Relaxed structures from a DFT study of these cases:
- a 2-atom Rh cluster on monolayer 1T-PtSe2
- a single Rh adatom on monolayer 1T-PtSe2
- a 3-atom Rh cluster on monolayer 1T-PtSe2
- a 4-atom Rh cluster on monolayer 1T-PtSe2
- a 5-atom Rh cluster on monolayer 1T-PtSe2
- a 6-atom Rh cluster on monolayer 1T-PtSe2

They can include metastable forms and reference structures, such as a clean host or a free molecule. Learned potentials proposed many of the starting structures, and made any amorphous part.

A slab (Pt16Rh3Se32, net moment 3 μB), relaxed in r2SCAN+rVV10:
51
Lattice="14.7368 0 0 7.3684 12.7624 0 0 0 21.2" pbc="T T F"
Se 9.211 5.196 1.785
Se 7.263 8.569 1.785
Se 11.158 8.569 1.785
Se 5.361 5.222 1.934
Se 13.06 5.222 1.934
Se 9.211 11.89 1.934
Se 3.681 2.129 2.047
Se 14.741 2.13 2.046
Se 16.578 5.314 2.047
Se 7.354 2.116 2.09
Se 11.067 2.117 2.09
Se 14.754 8.502 2.089
Se 18.404 8.501 2.09
Se 12.897 11.717 2.089
Se 16.579 11.699 2.117
Se 20.262 11.717 2.09
Pt 7.299 6.341 3.017
Pt 11.121 6.341 3.016
Pt 9.21 9.652 3.017
Pt 3.672 0.027 3.388
Pt 7.363 0.003 3.432
Pt 11.059 0.003 3.43
Pt 14.749 0.027 3.388
Pt 1.842 3.191 3.371
Pt 5.496 3.187 3.388
Pt 9.21 3.219 3.355
Pt 12.924 3.188 3.388
Pt 14.754 6.357 3.388
Pt 18.403 6.357 3.388
Pt 5.551 9.558 3.355
Pt 12.87 9.558 3.354
Pt 16.579 9.566 3.432
Se 9.21 7.444 4.167
Se 7.383 4.396 4.628
Se 11.037 4.396 4.629
Se 5.657 7.386 4.629
Se 12.764 7.387 4.628
Se 7.484 10.551 4.629
Se 10.937 10.551 4.628
Se 1.842 1.083 4.718
Se 9.211 1.106 4.741
Se 12.905 1.07 4.75
Se 3.668 4.245 4.718
Se 14.753 4.245 4.718
Se 14.699 10.614 4.741
Se 18.458 10.615 4.741
Se 5.516 1.069 4.751
Se 16.579 7.433 4.751
Rh 7.815 6.639 5.834
Rh 10.604 6.638 5.834
Rh 9.209 9.054 5.834

A slab (Pt16Rh3Se32, net moment 3 μB), relaxed in r2SCAN+rVV10:
51
Lattice="14.7368 0 0 7.3684 12.7624 0 0 0 21.2" pbc="T T F"
Se 3.734 2.156 1.888
Se 16.576 5.429 1.929
Se 13.013 11.625 1.898
Se 7.368 2.112 2.026
Se 11.047 2.131 2.033
Se 14.69 2.079 1.985
Se 5.509 5.322 2.038
Se 9.202 5.315 2.041
Se 12.896 5.311 2.031
Se 7.368 8.5 2.037
Se 11.046 8.515 2.029
Se 14.746 8.51 1.988
Se 18.44 8.537 1.979
Se 9.141 11.69 1.986
Se 16.626 11.69 1.967
Se 20.253 11.688 2.014
Pt 1.863 3.21 3.145
Pt 11.094 12.755 3.123
Pt 5.508 3.178 3.338
Pt 14.748 6.401 3.33
Pt 18.405 6.415 3.328
Pt 12.92 9.573 3.323
Pt 16.591 9.576 3.307
Pt 20.26 9.572 3.343
Pt 14.767 12.729 3.309
Pt 18.422 12.758 3.338
Pt 9.202 3.184 3.359
Pt 12.893 3.177 3.357
Pt 7.358 6.377 3.364
Pt 11.051 6.383 3.355
Pt 9.197 9.583 3.356
Pt 22.078 12.751 3.376
Se 5.5 0.995 4.63
Se 14.758 10.625 4.645
Se 11.067 10.68 4.646
Se 9.205 1.046 4.67
Se 1.843 1.101 4.679
Se 12.878 1.065 4.698
Se 7.346 4.238 4.684
Se 3.613 4.257 4.66
Se 11.048 4.253 4.681
Se 14.762 4.255 4.665
Se 5.51 7.448 4.681
Se 9.209 7.447 4.682
Se 12.898 7.451 4.674
Se 16.576 7.467 4.655
Se 7.362 10.628 4.697
Se 18.415 10.633 4.658
Rh 3.606 0.099 5.877
Rh 1.848 3.123 5.914
Rh 3.077 1.792 7.493

A slab (Pt16Rh3Se32), relaxed in r2SCAN+rVV10:
51
Lattice="14.7368 0 0 7.3684 12.7624 0 0 0 21.2" pbc="T T F"
Se 18.513 8.475 1.847
Se 3.674 2.116 1.947
Se 7.358 2.177 1.904
Se 5.537 5.326 1.882
Se 16.569 5.299 1.928
Se 9.242 5.384 1.884
Se 10.984 8.445 1.867
Se 7.41 8.525 1.888
Se 14.711 2.11 1.98
Se 12.883 5.272 1.97
Se 14.712 8.506 1.955
Se 9.213 11.699 1.958
Se 12.913 11.681 1.999
Se 16.561 11.707 2.042
Se 20.23 11.713 1.999
Se 11.018 2.041 2.067
Pt 5.516 3.231 3.244
Pt 3.692 6.381 3.221
Pt 7.387 6.398 3.205
Pt 5.584 9.543 3.235
Pt 16.598 9.501 3.207
Pt 7.345 0.072 3.264
Pt 9.185 3.221 3.26
Pt 12.876 3.158 3.326
Pt 16.569 3.183 3.276
Pt 11.062 6.377 3.274
Pt 14.729 6.36 3.262
Pt 9.23 9.563 3.256
Pt 12.889 9.553 3.264
Pt 7.363 12.748 3.3
Pt 11.044 12.746 3.29
Pt 18.411 12.688 3.432
Se 5.548 7.425 4.543
Se 1.831 1.057 4.611
Se 14.735 4.245 4.609
Se 3.672 4.278 4.577
Se 7.355 4.302 4.551
Se 11.027 4.254 4.618
Se 9.212 7.444 4.576
Se 12.908 7.449 4.597
Se 16.582 7.421 4.558
Se 18.393 10.474 4.633
Se 7.392 10.611 4.611
Se 11.076 10.611 4.599
Rh 14.824 10.655 4.585
Se 12.91 1.031 4.681
Se 5.43 1.164 4.665
Se 9.034 1.17 4.871
Rh 16.92 11.851 5.852
Rh 7.157 0.265 6.046
Se 15.044 10.926 6.899

A slab (Pt16Rh3Se32, net moment 1 μB), relaxed in PBEsol:
51
Lattice="14.8016 0 0 7.4008 12.8186 0 0 0 21.2933" pbc="T T F"
Se 14.816 2.342 1.826
Se 12.958 5.438 1.921
Se 11.083 2.151 1.99
Se 9.262 5.324 2.009
Se 16.645 5.328 2.036
Se 7.47 8.517 2.026
Se 11.132 8.572 2.02
Se 14.804 8.587 2.04
Se 20.338 11.777 1.968
Se 3.669 2.103 2.112
Se 7.372 2.125 2.085
Se 5.522 5.338 2.093
Se 18.452 8.538 2.073
Se 9.256 11.692 2.085
Se 16.648 11.726 2.115
Se 12.94 11.772 2.111
Pt 14.785 0.187 3.079
Pt 12.952 3.281 3.216
Pt 11.118 0.025 3.322
Pt 9.252 3.204 3.326
Pt 16.603 3.224 3.337
Pt 7.422 6.388 3.335
Pt 11.113 6.416 3.29
Pt 14.801 6.437 3.294
Pt 5.587 9.624 3.274
Pt 7.396 0.001 3.398
Pt 5.525 3.193 3.386
Pt 18.469 6.399 3.39
Pt 9.284 9.559 3.405
Pt 12.961 9.62 3.361
Pt 16.645 9.609 3.42
Pt 11.072 12.787 3.423
Se 13.013 1.121 4.523
Se 9.275 1.083 4.648
Se 7.406 4.262 4.645
Se 11.126 4.282 4.574
Se 14.752 4.31 4.584
Se 5.608 7.517 4.637
Se 12.956 7.466 4.609
Se 1.72 0.994 4.658
Se 5.535 1.065 4.697
Se 3.658 4.254 4.679
Se 9.278 7.403 4.659
Se 16.616 7.459 4.678
Se 11.111 10.649 4.697
Se 14.795 10.681 4.7
Se 18.653 10.741 4.674
Se 7.406 10.257 4.907
Rh 7.195 12.423 5.624
Rh 6.456 8.798 6.429
Rh 20.132 10.972 6.502

A slab (Pt16Rh3Se32, net moment 1 μB), relaxed in rev-vdW-DF2:
51
Lattice="14.8747 0 0 7.4374 12.8819 0 0 0 21.3984" pbc="T T F"
Se 14.888 2.337 1.814
Se 13.021 5.464 1.892
Se 11.135 2.158 1.973
Se 9.303 5.35 1.992
Se 16.725 5.354 2.003
Se 7.503 8.561 2.025
Se 11.184 8.615 2
Se 14.869 8.627 2.009
Se 20.45 11.837 1.984
Se 3.691 2.11 2.09
Se 7.409 2.136 2.065
Se 5.556 5.367 2.074
Se 18.552 8.587 2.054
Se 9.289 11.756 2.093
Se 13.001 11.832 2.093
Se 16.734 11.788 2.096
Pt 14.853 0.191 3.142
Pt 13.015 3.297 3.225
Pt 11.172 0.026 3.346
Pt 9.296 3.22 3.341
Pt 16.687 3.241 3.339
Pt 11.17 6.446 3.296
Pt 14.873 6.468 3.297
Pt 5.616 9.669 3.313
Pt 7.433 0.001 3.409
Pt 5.553 3.209 3.398
Pt 7.459 6.419 3.358
Pt 18.558 6.431 3.392
Pt 9.334 9.603 3.427
Pt 13.025 9.667 3.37
Pt 16.723 9.655 3.422
Pt 11.127 12.852 3.443
Se 13.06 1.143 4.589
Se 11.183 4.303 4.614
Se 14.827 4.332 4.618
Se 13.023 7.502 4.647
Se 1.747 1.018 4.727
Se 5.565 1.073 4.742
Se 9.317 1.089 4.696
Se 3.674 4.278 4.714
Se 7.442 4.28 4.694
Se 9.336 7.43 4.705
Se 5.625 7.544 4.695
Se 16.697 7.496 4.71
Se 11.171 10.7 4.747
Se 14.869 10.731 4.739
Se 18.737 10.794 4.731
Se 7.452 10.295 4.974
Rh 7.213 12.471 5.705
Rh 6.469 8.847 6.519
Rh 20.197 11.035 6.609

A slab (Pt16Rh3Se32, net moment 3 μB), relaxed in PBEsol:
51
Lattice="14.8016 0 0 7.4008 12.8186 0 0 0 21.2933" pbc="T T F"
Se 3.759 2.173 1.897
Se 13.087 11.663 1.936
Se 14.743 2.082 2.02
Se 16.646 5.471 1.967
Se 14.812 8.55 2.038
Se 18.521 8.575 2.023
Se 9.17 11.735 2.02
Se 16.697 11.743 2.013
Se 7.402 2.115 2.077
Se 11.096 2.143 2.086
Se 5.527 5.349 2.089
Se 9.243 5.339 2.097
Se 12.952 5.335 2.089
Se 7.403 8.536 2.089
Se 11.095 8.553 2.088
Se 20.338 11.738 2.056
Pt 1.872 3.229 3.119
Pt 11.146 12.81 3.09
Pt 18.482 6.448 3.348
Pt 12.98 9.613 3.348
Pt 16.665 9.619 3.322
Pt 14.834 12.778 3.33
Pt 5.525 3.189 3.351
Pt 9.241 3.197 3.382
Pt 12.953 3.189 3.38
Pt 7.388 6.404 3.387
Pt 11.1 6.411 3.384
Pt 14.812 6.433 3.352
Pt 9.236 9.628 3.379
Pt 20.35 9.614 3.36
Pt 18.504 12.814 3.356
Pt 22.171 12.804 3.386
Se 5.51 0.99 4.603
Se 1.867 1.113 4.638
Se 3.613 4.269 4.635
Se 14.854 4.262 4.644
Se 16.647 7.505 4.646
Se 14.827 10.668 4.638
Se 18.496 10.679 4.645
Se 11.118 10.757 4.625
Se 9.248 1.048 4.662
Se 12.936 1.067 4.686
Se 7.371 4.253 4.671
Se 11.098 4.27 4.676
Se 5.533 7.484 4.671
Se 9.246 7.481 4.676
Se 12.956 7.484 4.672
Se 7.391 10.678 4.684
Rh 3.63 0.105 5.827
Rh 1.863 3.136 5.865
Rh 3.065 1.782 7.412

A slab (Pt16Rh3Se32, net moment 2.9 μB), relaxed in rev-vdW-DF2:
51
Lattice="14.8747 0 0 7.4374 12.8819 0 0 0 21.3984" pbc="T T F"
Se 3.77 2.178 1.908
Se 13.144 11.723 1.92
Se 14.825 2.098 2.018
Se 16.726 5.488 1.956
Se 14.886 8.592 2.012
Se 18.613 8.621 1.996
Se 9.225 11.797 2.019
Se 16.783 11.799 1.985
Se 20.431 11.791 2.03
Se 7.437 2.128 2.054
Se 11.153 2.155 2.067
Se 5.557 5.373 2.068
Se 9.288 5.364 2.077
Se 13.017 5.359 2.069
Se 7.441 8.579 2.071
Se 11.148 8.596 2.068
Pt 11.206 12.872 3.137
Pt 1.883 3.247 3.167
Pt 16.748 9.667 3.329
Pt 14.908 12.842 3.335
Pt 5.553 3.205 3.369
Pt 9.286 3.211 3.393
Pt 13.016 3.205 3.399
Pt 7.424 6.436 3.399
Pt 11.154 6.442 3.393
Pt 14.886 6.465 3.365
Pt 18.574 6.479 3.355
Pt 9.282 9.675 3.398
Pt 13.044 9.66 3.358
Pt 20.449 9.66 3.37
Pt 18.594 12.878 3.364
Pt 22.276 12.864 3.401
Se 5.556 1.001 4.667
Se 1.863 1.116 4.717
Se 9.291 1.051 4.703
Se 12.995 1.068 4.731
Se 3.644 4.302 4.7
Se 7.41 4.275 4.716
Se 11.15 4.292 4.721
Se 14.911 4.295 4.709
Se 5.558 7.52 4.713
Se 9.292 7.515 4.722
Se 13.02 7.522 4.711
Se 16.732 7.544 4.684
Se 7.423 10.728 4.729
Se 14.902 10.723 4.675
Se 18.587 10.732 4.685
Se 11.175 10.791 4.689
Rh 3.653 0.104 5.909
Rh 1.872 3.163 5.952
Rh 3.102 1.804 7.509

A slab (Pt16Rh4Se32, net moment 2 μB), relaxed in r2SCAN+rVV10:
52
Lattice="14.7368 0 0 7.3684 12.7624 0 0 0 21.2" pbc="T T F"
Se 11.05 2.295 1.843
Se 14.583 8.426 1.835
Se 9.254 5.279 1.895
Se 12.898 5.304 1.916
Se 11.074 8.508 1.912
Se 7.353 2.12 2.034
Se 14.731 2.125 2.041
Se 16.582 5.33 2.046
Se 7.398 8.501 1.961
Se 18.412 8.488 1.997
Se 12.89 11.721 2.031
Se 16.568 11.712 1.986
Se 20.27 11.712 2
Se 3.671 2.136 2.06
Se 5.5 5.337 2.056
Se 9.188 11.709 2.058
Pt 16.453 9.516 3.149
Pt 11.04 0.144 3.159
Pt 11.055 6.382 3.234
Pt 9.222 3.217 3.295
Pt 12.87 3.225 3.3
Pt 7.409 6.367 3.279
Pt 14.691 6.391 3.295
Pt 5.565 9.54 3.275
Pt 9.236 9.552 3.305
Pt 12.876 9.552 3.288
Pt 3.676 0.003 3.371
Pt 14.715 0.003 3.378
Pt 5.523 3.201 3.368
Pt 16.564 3.202 3.374
Pt 18.406 6.401 3.39
Pt 14.741 12.759 3.365
Se 7.398 4.274 4.648
Se 11.044 4.293 4.607
Se 9.243 7.421 4.599
Se 12.853 7.437 4.603
Se 14.771 10.604 4.646
Se 9.256 1.037 4.652
Se 1.829 1.069 4.702
Se 5.524 1.069 4.698
Se 12.823 1.083 4.688
Se 3.676 4.261 4.707
Se 14.7 4.281 4.662
Se 5.505 7.455 4.729
Se 16.518 7.505 4.691
Se 7.327 10.646 4.721
Se 11.059 10.609 4.657
Se 18.906 10.334 5.127
Rh 16.832 9.768 5.796
Rh 18.385 12.429 5.796
Rh 19.233 8.61 6.603
Rh 20.549 10.923 6.617

A slab (Pt16Rh4Se32, net moment 2 μB), relaxed in r2SCAN+rVV10:
52
Lattice="14.7368 0 0 7.3684 12.7624 0 0 0 21.2" pbc="T T F"
Se 5.538 5.49 1.833
Se 16.724 11.629 1.832
Se 7.362 8.496 1.927
Se 18.429 8.518 1.911
Se 20.271 11.691 1.914
Se 3.676 2.133 1.991
Se 7.385 2.131 1.98
Se 11.053 2.151 2.032
Se 9.226 5.314 2.037
Se 16.586 5.315 2.027
Se 14.735 8.521 2.033
Se 9.17 11.674 1.975
Se 12.9 11.682 1.993
Se 14.754 2.131 2.056
Se 12.904 5.326 2.06
Se 11.062 8.519 2.062
Pt 5.538 3.325 3.144
Pt 14.871 12.706 3.145
Pt 5.532 9.576 3.25
Pt 3.715 6.42 3.283
Pt 7.357 6.405 3.3
Pt 9.175 9.556 3.324
Pt 16.626 9.585 3.282
Pt 11.011 12.733 3.276
Pt 18.44 12.745 3.283
Pt 22.079 12.741 3.323
Pt 1.864 3.194 3.368
Pt 9.2 3.185 3.364
Pt 12.901 3.192 3.371
Pt 11.056 6.386 3.377
Pt 14.755 6.393 3.364
Pt 12.908 9.587 3.38
Se 7.307 4.225 4.648
Se 5.531 7.483 4.608
Se 16.622 7.473 4.647
Se 7.333 10.616 4.63
Se 18.458 10.631 4.602
Se 9.167 1.03 4.651
Se 12.88 1.037 4.658
Se 1.876 1.083 4.713
Se 3.749 4.279 4.672
Se 11.052 4.252 4.699
Se 14.753 4.262 4.696
Se 9.182 7.446 4.67
Se 12.91 7.451 4.702
Se 11.074 10.651 4.714
Se 14.788 10.693 4.679
Se 5.038 0.761 5.146
Rh 7.113 0.183 5.783
Rh 5.515 2.877 5.784
Rh 3.354 1.351 6.617
Rh 11.992 11.802 6.622

A slab (Pt16Rh4Se32, net moment 4 μB), relaxed in r2SCAN+rVV10:
52
Lattice="14.7368 0 0 7.3684 12.7624 0 0 0 21.2" pbc="T T F"
Se 14.732 2.016 1.787
Se 12.796 5.37 1.787
Se 16.677 5.375 1.784
Se 3.854 2.027 1.933
Se 10.88 2.028 1.935
Se 14.735 8.705 1.933
Se 7.371 2.129 2.06
Se 5.539 5.311 2.083
Se 9.196 5.307 2.083
Se 7.369 8.508 2.106
Se 11.057 8.526 2.084
Se 18.423 8.523 2.083
Se 9.227 11.694 2.084
Se 12.896 11.7 2.054
Se 16.582 11.7 2.06
Se 20.247 11.691 2.083
Pt 1.898 3.155 3.02
Pt 12.837 3.158 3.024
Pt 14.733 6.448 3.02
Pt 14.739 0.03 3.346
Pt 11.08 6.367 3.346
Pt 3.711 0.002 3.389
Pt 7.369 0 3.377
Pt 11.025 0 3.392
Pt 5.539 3.167 3.388
Pt 9.197 3.166 3.392
Pt 7.369 6.375 3.422
Pt 18.395 6.366 3.35
Pt 9.218 9.576 3.422
Pt 12.91 9.595 3.39
Pt 16.565 9.595 3.388
Pt 20.258 9.575 3.421
Se 14.741 4.256 4.165
Se 1.826 1.192 4.643
Se 12.91 1.184 4.641
Se 3.562 4.202 4.634
Se 11.164 4.207 4.643
Se 12.998 7.368 4.644
Se 16.473 7.366 4.632
Se 5.54 1.056 4.719
Se 9.197 1.055 4.723
Se 7.367 4.248 4.75
Se 5.492 7.425 4.732
Se 9.248 7.424 4.729
Se 11.06 10.64 4.749
Se 18.415 10.637 4.75
Se 7.37 10.678 4.729
Se 14.738 10.65 4.719
Rh 13.331 3.439 5.853
Rh 16.145 3.464 5.857
Rh 14.76 5.871 5.856
Rh 14.68 4.231 7.791

A slab (Pt16Rh4Se32, net moment 2 μB), relaxed in r2SCAN+rVV10:
52
Lattice="14.7368 0 0 7.3684 12.7624 0 0 0 21.2" pbc="T T F"
Se 20.542 11.57 1.747
Se 11.142 2.062 1.853
Se 7.429 8.489 1.948
Se 16.565 11.685 1.929
Se 14.735 2.132 2.013
Se 7.336 2.168 1.999
Se 16.572 5.314 2.04
Se 9.176 5.361 2.041
Se 11.079 8.474 2.012
Se 14.725 8.487 2.023
Se 18.417 8.511 1.997
Se 9.315 11.688 1.975
Se 12.84 11.661 1.991
Se 3.713 2.119 2.065
Se 5.526 5.338 2.064
Se 12.859 5.298 2.055
Pt 18.595 12.646 3.006
Pt 9.323 3.127 3.162
Pt 12.87 3.143 3.331
Pt 5.579 9.579 3.252
Pt 9.242 9.563 3.304
Pt 12.891 9.554 3.345
Pt 16.569 9.586 3.317
Pt 7.433 12.725 3.261
Pt 14.713 12.752 3.268
Pt 5.537 3.233 3.409
Pt 16.572 3.186 3.361
Pt 7.355 6.416 3.386
Pt 11.027 6.382 3.38
Pt 14.72 6.368 3.36
Pt 18.408 6.402 3.361
Pt 11.069 12.75 3.392
Se 12.874 0.967 4.572
Se 7.398 10.627 4.599
Se 14.739 10.663 4.637
Se 18.448 10.686 4.591
Se 1.831 1.052 4.685
Se 5.591 1.115 4.733
Se 8.964 1.18 4.705
Se 10.937 4.225 4.698
Se 14.705 4.23 4.681
Se 3.645 4.272 4.699
Se 12.892 7.437 4.697
Se 5.5 7.523 4.668
Se 9.205 7.474 4.684
Se 16.559 7.467 4.67
Se 11.057 10.612 4.682
Se 7.046 4.521 4.982
Rh 10.786 0.192 5.655
Rh 8.849 3.299 5.847
Rh 7.422 1.202 6.426
Rh 9.671 1.455 7.41

A slab (Pt16Rh4Se32), relaxed in r2SCAN+rVV10:
52
Lattice="14.7368 0 0 7.3684 12.7624 0 0 0 21.2" pbc="T T F"
Se 7.279 2.014 1.724
Se 3.587 2.109 1.729
Se 9.093 5.236 1.815
Se 5.534 5.345 1.827
Se 16.67 5.317 1.801
Se 11.082 8.643 1.776
Se 9.139 11.74 1.847
Se 12.92 11.748 1.788
Se 18.453 8.537 1.941
Se 14.594 2.182 2.019
Se 7.437 8.441 2.01
Se 14.695 8.478 1.99
Se 16.62 11.708 1.954
Se 20.254 11.692 2.002
Se 11.126 2.223 2.175
Se 12.74 5.342 2.313
Pt 5.469 3.161 3.04
Pt 10.73 6.594 3.035
Pt 3.674 0.027 3.094
Pt 9.094 3.162 3.181
Pt 16.566 3.212 3.162
Pt 14.838 6.346 3.226
Pt 3.722 6.383 3.202
Pt 9.29 9.593 3.205
Pt 12.868 9.631 3.193
Pt 14.726 12.749 3.196
Pt 11.058 0.002 3.345
Pt 14.731 0 3.286
Pt 7.365 6.297 3.268
Pt 5.564 9.549 3.295
Pt 16.583 9.566 3.26
Pt 12.903 3.196 3.633
Se 5.482 1.083 4.428
Se 1.884 1.091 4.504
Se 7.261 4.131 4.539
Se 3.703 4.221 4.455
Se 9.146 1.083 4.575
Se 5.556 7.404 4.602
Se 16.64 7.432 4.565
Se 7.449 10.596 4.587
Se 14.708 10.626 4.565
Se 18.429 10.6 4.604
Se 11.045 10.688 4.588
Se 12.927 0.946 4.746
Se 14.891 4.313 4.769
Rh 12.818 5.861 4.794
Rh 9.469 5.169 4.918
Rh 11.251 8.296 5.008
Se 11.383 4.107 5.686
Se 9.154 7.356 5.762
Se 13.096 7.635 6.319
Rh 11.112 6.32 6.743

A slab (Pt16Rh4Se32, net moment 1 μB), relaxed in PBEsol:
52
Lattice="14.8016 0 0 7.4008 12.8186 0 0 0 21.2933" pbc="T T F"
Se 5.557 5.531 1.887
Se 16.82 11.662 1.887
Se 3.672 2.163 1.984
Se 7.43 2.153 1.975
Se 7.365 8.53 1.971
Se 18.505 8.546 1.979
Se 9.191 11.715 2.014
Se 12.96 11.713 1.984
Se 20.319 11.727 1.97
Se 11.111 2.149 2.088
Se 14.821 2.134 2.119
Se 9.267 5.343 2.088
Se 12.965 5.349 2.122
Se 16.664 5.343 2.097
Se 11.109 8.564 2.119
Se 14.81 8.555 2.097
Pt 5.564 3.341 3.106
Pt 14.927 12.762 3.106
Pt 11.064 12.797 3.226
Pt 3.735 6.446 3.328
Pt 7.387 6.434 3.327
Pt 9.209 9.6 3.337
Pt 16.701 9.625 3.327
Pt 20.349 9.612 3.286
Pt 18.516 12.794 3.327
Pt 22.169 12.789 3.336
Pt 1.879 3.204 3.39
Pt 9.238 3.197 3.37
Pt 12.96 3.202 3.401
Pt 11.103 6.418 3.401
Pt 14.822 6.421 3.401
Pt 12.965 9.639 3.391
Se 9.174 1.034 4.622
Se 7.332 4.224 4.621
Se 5.562 7.513 4.621
Se 7.362 10.66 4.62
Se 18.538 10.674 4.621
Se 12.942 1.037 4.659
Se 1.921 1.075 4.694
Se 3.804 4.264 4.651
Se 11.094 4.269 4.687
Se 14.823 4.274 4.695
Se 9.22 7.485 4.659
Se 12.963 7.495 4.695
Se 16.693 7.502 4.662
Se 11.143 10.741 4.694
Se 14.846 10.776 4.65
Se 5.093 0.805 5.039
Rh 7.15 0.189 5.753
Rh 5.589 2.894 5.754
Rh 3.435 1.365 6.531
Rh 12.148 11.909 6.531

A slab (Pt16Rh4Se32, net moment 1 μB), relaxed in rev-vdW-DF2:
52
Lattice="14.8747 0 0 7.4374 12.8819 0 0 0 21.3984" pbc="T T F"
Se 5.586 5.539 1.866
Se 7.399 8.574 1.934
Se 18.598 8.59 1.938
Se 16.888 11.73 1.865
Se 20.423 11.784 1.934
Se 3.704 2.171 2
Se 7.459 2.16 2
Se 9.252 11.781 2.006
Se 13.029 11.783 2
Se 14.895 2.145 2.098
Se 11.16 2.164 2.069
Se 9.312 5.362 2.07
Se 13.027 5.374 2.099
Se 16.742 5.366 2.067
Se 11.164 8.607 2.099
Se 14.878 8.595 2.067
Pt 5.592 3.364 3.166
Pt 15.006 12.822 3.165
Pt 3.752 6.479 3.321
Pt 7.422 6.466 3.328
Pt 9.255 9.647 3.346
Pt 16.784 9.671 3.32
Pt 20.45 9.66 3.284
Pt 11.122 12.862 3.275
Pt 18.608 12.857 3.327
Pt 22.278 12.852 3.345
Pt 1.885 3.223 3.406
Pt 9.286 3.214 3.399
Pt 13.023 3.218 3.41
Pt 11.157 6.448 3.41
Pt 14.893 6.451 3.406
Pt 13.031 9.682 3.406
Se 5.585 7.552 4.648
Se 18.629 10.724 4.647
Se 9.241 1.041 4.695
Se 13.004 1.038 4.694
Se 3.801 4.309 4.71
Se 7.382 4.262 4.695
Se 11.154 4.293 4.735
Se 14.893 4.297 4.736
Se 9.261 7.522 4.695
Se 13.027 7.528 4.737
Se 16.779 7.541 4.689
Se 7.396 10.712 4.656
Se 14.929 10.8 4.709
Se 1.918 1.088 4.754
Se 11.197 10.779 4.755
Se 5.112 0.804 5.143
Rh 7.192 0.169 5.834
Rh 5.601 2.923 5.835
Rh 3.424 1.365 6.637
Rh 12.186 11.947 6.64

A slab (Pt16Rh4Se32), relaxed in PBEsol:
52
Lattice="14.8016 0 0 7.4008 12.8186 0 0 0 21.2933" pbc="T T F"
Se 14.802 1.98 1.778
Se 12.816 5.42 1.778
Se 16.787 5.419 1.777
Se 3.911 2.015 1.979
Se 10.891 2.015 1.978
Se 14.801 8.789 1.978
Se 7.401 2.121 2.113
Se 5.575 5.313 2.148
Se 9.227 5.312 2.148
Se 11.114 8.581 2.148
Se 18.49 8.58 2.147
Se 9.288 11.744 2.148
Se 20.316 11.744 2.148
Se 12.964 11.758 2.114
Se 16.639 11.758 2.113
Se 7.401 8.546 2.175
Pt 1.946 3.149 2.969
Pt 12.855 3.149 2.968
Pt 14.802 6.521 2.969
Pt 7.401 0 3.422
Pt 14.802 0.029 3.359
Pt 5.575 3.17 3.427
Pt 9.227 3.17 3.427
Pt 11.127 6.395 3.36
Pt 18.476 6.394 3.359
Pt 12.969 9.652 3.428
Pt 16.634 9.652 3.426
Pt 11.143 12.815 3.428
Pt 18.461 12.815 3.427
Pt 7.401 6.398 3.457
Pt 9.261 9.62 3.457
Pt 20.343 9.62 3.457
Se 14.801 4.273 3.955
Se 1.824 1.229 4.614
Se 12.978 1.228 4.614
Se 3.549 4.216 4.614
Se 11.253 4.216 4.614
Se 13.077 7.374 4.614
Se 16.527 7.374 4.614
Se 5.57 1.058 4.746
Se 9.233 1.057 4.745
Se 5.505 7.451 4.724
Se 9.296 7.451 4.724
Se 7.401 10.735 4.724
Se 14.802 10.704 4.746
Se 7.401 4.262 4.758
Se 11.11 10.687 4.759
Se 18.493 10.687 4.758
Rh 13.445 3.49 5.686
Rh 16.158 3.491 5.687
Rh 14.803 5.839 5.687
Rh 14.8 4.273 7.607

A slab (Pt16Rh4Se32), relaxed in rev-vdW-DF2:
52
Lattice="14.8747 0 0 7.4374 12.8819 0 0 0 21.3984" pbc="T T F"
Se 14.875 2.003 1.789
Se 12.891 5.439 1.789
Se 16.859 5.439 1.788
Se 3.915 2.033 1.962
Se 10.959 2.033 1.962
Se 14.874 8.815 1.961
Se 7.437 2.132 2.08
Se 5.601 5.344 2.125
Se 9.274 5.343 2.125
Se 11.165 8.62 2.126
Se 18.585 8.619 2.125
Se 9.329 11.8 2.126
Se 13.027 11.815 2.082
Se 16.721 11.816 2.08
Se 20.421 11.8 2.125
Se 7.438 8.588 2.154
Pt 1.956 3.165 3.022
Pt 12.918 3.164 3.023
Pt 14.875 6.553 3.022
Pt 7.437 0 3.42
Pt 14.875 0.027 3.378
Pt 5.603 3.187 3.429
Pt 9.272 3.187 3.43
Pt 11.18 6.428 3.378
Pt 18.57 6.427 3.378
Pt 13.032 9.7 3.43
Pt 16.718 9.7 3.428
Pt 11.197 12.877 3.43
Pt 18.552 12.877 3.429
Pt 7.438 6.43 3.467
Pt 9.306 9.667 3.468
Pt 20.444 9.667 3.467
Se 14.874 4.294 4.04
Se 1.838 1.215 4.677
Se 13.036 1.214 4.677
Se 3.586 4.242 4.677
Se 11.288 4.242 4.677
Se 13.127 7.426 4.677
Se 16.623 7.426 4.677
Se 5.598 1.063 4.775
Se 9.277 1.062 4.775
Se 7.437 4.281 4.794
Se 5.535 7.49 4.77
Se 9.34 7.49 4.771
Se 11.167 10.741 4.795
Se 18.582 10.741 4.794
Se 7.437 10.785 4.771
Se 14.876 10.757 4.775
Rh 13.507 3.504 5.785
Rh 16.243 3.506 5.786
Rh 14.877 5.873 5.786
Rh 14.869 4.291 7.722
